Relaxed structures: Fdd2 PdF4(010) on C2/m Lu2Si2O7(110)

2 cells of PdF4(010) on 2 of Lu2Si2O7(110), with [101] along [1-10]; the film is strained by +5.0% and −3.9% in the plane and +0.3% along its normal. The learned potential PET-MAD placed the film on the substrate, for up to three pairs of terminations. DFT then relaxed up to 6 Å on each side of the interface, with the rest of the substrate held and the rest of the film rigid, and the same atoms of each slab alone.

The interface (80 F, 16 Lu, 56 O, 20 Pd and 16 Si atoms), relaxed in r2SCAN+rVV10:
188
Lattice="-0.7044 5.4596 0 -9.3987 0 0 0 0 60.48" pbc="T T F"
O -5.091 2.679 7.559
O -0.392 2.679 7.559
O -6.642 0.365 7.815
O -1.942 0.365 7.815
Lu -8.296 3.997 8.216
Lu -3.597 3.997 8.216
Si -5.934 1.651 8.473
Si -1.235 1.651 8.473
O -7.052 2.632 9.234
O -2.353 2.632 9.234
O -4.977 1.124 9.724
O -0.278 1.124 9.724
O -8.986 4.348 10.165
O -4.287 4.348 10.165
Si -9.159 0.084 10.857
Si -4.459 0.084 10.857
Lu -7.541 2.991 11.325
Lu -2.841 2.991 11.325
O -6.406 4.867 11.651
O -1.707 4.867 11.651
O -8.251 0.999 11.854
O -3.551 0.999 11.854
O -6.118 2.264 12.935
O -1.418 2.264 12.935
O -8.682 3.923 12.954
O -3.983 3.923 12.954
Lu -6.812 0.255 13.371
Lu -2.113 0.255 13.371
Si -5.19 3.274 13.82
Si -0.491 3.274 13.82
O -6.118 4.406 14.542
O -1.418 4.406 14.542
O -9.162 2.402 14.982
O -4.463 2.402 14.982
O -7.507 0.399 15.422
O -2.808 0.399 15.422
Si -8.434 1.531 16.144
Si -3.735 1.531 16.144
Lu -6.812 4.549 16.592
Lu -2.113 4.549 16.592
O -4.943 0.881 17.01
O -0.243 0.881 17.01
O -7.507 2.541 17.029
O -2.808 2.541 17.029
O -5.413 3.792 18.176
O -0.714 3.792 18.176
O -7.978 5.452 18.195
O -3.279 5.452 18.195
Lu -6.108 1.784 18.613
Lu -1.409 1.784 18.613
Si -9.185 4.802 19.061
Si -4.486 4.802 19.061
O -9.408 0.475 19.783
O -4.709 0.475 19.783
O -8.458 3.931 20.223
O -3.758 3.931 20.223
O -6.803 1.927 20.663
O -2.103 1.927 20.663
Si -7.73 3.06 21.385
Si -3.031 3.06 21.385
Lu -5.404 0.618 21.833
Lu -0.704 0.618 21.833
O -8.938 2.41 22.251
O -4.238 2.41 22.251
O -6.803 4.07 22.27
O -2.103 4.07 22.27
O -4.664 5.301 23.119
O -9.366 5.35 23.352
O -1.789 1.445 23.551
O -6.555 1.554 23.568
Lu -5.287 3.324 23.892
Lu -0.631 3.328 23.866
Si -3.082 0.697 24.177
Si -7.764 0.805 24.384
O -3.956 1.792 24.989
O -3.403 4.807 25.075
O -8.751 1.877 25.168
O -7.676 5.122 25.276
O -0.977 4.193 25.838
O -5.753 3.414 26.031
Si -2.404 4.816 26.387
Si -6.879 4.479 26.571
O -1.821 0.909 26.859
Lu -4.269 2.051 27.089
O -5.398 0.243 27.271
Lu -0.547 2.621 27.315
O -7.962 3.518 27.327
O -2.759 3.604 27.399
F -9.416 0.791 28.587
F -5.433 2.978 28.792
F -3.227 1.647 29.115
F -7.839 4.994 29.117
F -0.654 3.611 29.325
Pd -9.393 5.301 30.088
F -5.329 0.75 30.293
Pd -4.486 2.397 30.35
F -3.682 4.264 30.507
F -8.073 1.65 30.617
F -0.918 0.392 31.155
F -5.904 3.235 31.438
F -8.596 4.368 31.632
F -3.383 1.675 31.778
Pd -7.643 2.691 32.25
Pd -3.258 5.338 32.166
F -2.422 3.816 32.784
F -6.852 1.182 32.956
F -9.398 2.328 33.135
F -4.991 5.06 33.157
F -2.115 0.905 33.809
F -4.712 2.505 33.88
F -7.208 3.739 33.86
F -9.778 5.234 33.868
Pd -0.38 1.254 34.716
Pd -5.432 3.984 34.716
F -5.611 0.168 35.507
F -1.264 2.898 35.507
F -8.195 1.681 35.568
F -3.848 4.411 35.568
F -0.904 0.164 36.231
F -3.492 1.685 36.171
F -5.955 2.893 36.231
F -8.543 4.415 36.171
Pd -5.075 1.253 37.022
Pd -0.728 3.983 37.022
F -6.855 1.009 37.914
F -9.509 2.477 37.889
F -2.508 3.739 37.914
F -5.161 5.207 37.889
F -2.284 1.113 38.583
F -4.687 2.377 38.555
F -7.335 3.843 38.583
F -9.738 5.107 38.555
Pd -2.906 2.619 39.449
Pd -7.957 5.349 39.449
F -8.137 1.533 40.239
F -3.79 4.263 40.239
F -5.669 0.316 40.3
F -1.322 3.046 40.3
F -0.966 0.32 40.903
F -6.018 3.05 40.903
F -3.429 1.528 40.964
F -8.481 4.258 40.964
Pd -7.601 2.618 41.754
Pd -3.254 5.348 41.754
F -6.983 1.113 42.621
F -9.381 2.374 42.647
F -2.636 3.842 42.621
F -5.034 5.103 42.647
F -2.161 1.012 43.287
F -4.81 2.478 43.316
F -7.212 3.742 43.287
F -9.861 5.208 43.316
Pd -0.38 1.254 44.181
Pd -5.432 3.984 44.181
F -5.611 0.168 44.971
F -8.195 1.681 45.033
F -1.264 2.898 44.971
F -3.848 4.411 45.033
F -3.492 1.685 45.635
F -8.543 4.415 45.635
F -0.904 0.164 45.696
F -5.955 2.893 45.696
Pd -5.075 1.253 46.486
Pd -0.728 3.983 46.486
F -9.432 2.492 47.314
F -5.084 5.221 47.314
F -6.848 0.977 47.379
F -2.501 3.706 47.379
F -4.694 2.358 48.034
F -9.745 5.088 48.034
F -2.194 1.111 48.19
F -7.246 3.841 48.19
Pd -2.928 2.633 48.94
Pd -7.979 5.363 48.94
F -8.188 1.536 49.653
F -3.841 4.266 49.653
F -5.697 0.308 49.817
F -1.35 3.037 49.817
F -3.533 1.575 50.443
F -8.585 4.305 50.443
F -1.058 0.306 50.752
F -6.109 3.036 50.752
Pd -7.827 2.629 51.274
Pd -3.48 5.359 51.274
F -7.369 1.08 52.152
F -3.022 3.81 52.152
F -2.66 0.896 52.821
F -7.711 3.626 52.821

The strained slab of Fdd2 PdF4(010) alone (80 F and 20 Pd atoms), relaxed in r2SCAN+rVV10:
100
Lattice="-0.7044 5.4596 0 -9.3987 0 0 0 0 38.4" pbc="T T F"
F -0.407 0.624 7.281
F -5.459 3.353 7.28
F -3.059 2.175 7.533
F -8.111 4.905 7.533
F -5.261 0.901 8.301
F -0.914 3.631 8.302
Pd -4.491 2.539 8.617
Pd -9.542 5.269 8.618
F -8.102 1.73 8.968
F -3.755 4.459 8.969
F -0.919 0.492 9.83
F -5.971 3.222 9.829
F -3.415 1.678 10.088
F -8.466 4.409 10.089
Pd -7.646 2.675 10.591
Pd -3.299 5.405 10.591
F -6.864 1.123 11.241
F -2.517 3.852 11.241
F -9.387 2.347 11.477
F -5.04 5.076 11.477
F -2.157 0.939 12.213
F -4.73 2.496 12.223
F -7.208 3.669 12.213
F -9.782 5.226 12.223
Pd -0.377 1.258 13.05
Pd -5.429 3.988 13.05
F -5.608 0.172 13.84
F -1.261 2.902 13.84
F -8.192 1.685 13.901
F -3.844 4.415 13.901
F -3.489 1.689 14.504
F -8.54 4.419 14.504
F -0.9 0.168 14.564
F -5.952 2.898 14.564
Pd -5.072 1.257 15.355
Pd -0.725 3.987 15.355
F -6.852 1.013 16.247
F -9.505 2.482 16.222
F -2.505 3.743 16.247
F -5.158 5.212 16.222
F -2.281 1.117 16.916
F -4.684 2.382 16.888
F -7.332 3.847 16.916
F -9.735 5.111 16.888
Pd -2.903 2.623 17.782
Pd -7.954 5.353 17.782
F -5.666 0.321 18.634
F -8.134 1.537 18.572
F -1.319 3.05 18.634
F -3.787 4.267 18.572
F -0.963 0.324 19.236
F -6.015 3.054 19.236
F -3.426 1.533 19.297
F -8.478 4.263 19.297
Pd -7.598 2.622 20.087
Pd -3.251 5.352 20.087
F -6.98 1.117 20.955
F -9.378 2.378 20.98
F -2.632 3.847 20.955
F -5.03 5.108 20.98
F -2.158 1.017 21.621
F -4.806 2.482 21.649
F -7.209 3.746 21.621
F -9.858 5.212 21.649
Pd -0.377 1.258 22.514
Pd -5.429 3.988 22.514
F -5.608 0.172 23.305
F -1.261 2.902 23.305
F -8.192 1.685 23.366
F -3.844 4.415 23.366
F -0.9 0.168 24.029
F -3.489 1.689 23.968
F -5.952 2.898 24.029
F -8.54 4.419 23.968
Pd -5.072 1.257 24.819
Pd -0.725 3.987 24.819
F -9.428 2.496 25.647
F -5.081 5.226 25.647
F -6.845 0.981 25.712
F -2.497 3.711 25.712
F -4.691 2.362 26.367
F -9.742 5.092 26.367
F -2.191 1.116 26.523
F -7.243 3.845 26.523
Pd -2.925 2.638 27.273
Pd -7.976 5.367 27.273
F -8.184 1.54 27.986
F -3.837 4.27 27.986
F -5.694 0.312 28.15
F -1.346 3.042 28.15
F -3.53 1.58 28.776
F -8.581 4.309 28.776
F -1.055 0.311 29.085
F -6.106 3.041 29.085
Pd -7.824 2.633 29.607
Pd -3.477 5.363 29.607
F -7.366 1.085 30.485
F -3.018 3.815 30.485
F -2.656 0.9 31.154
F -7.708 3.63 31.154
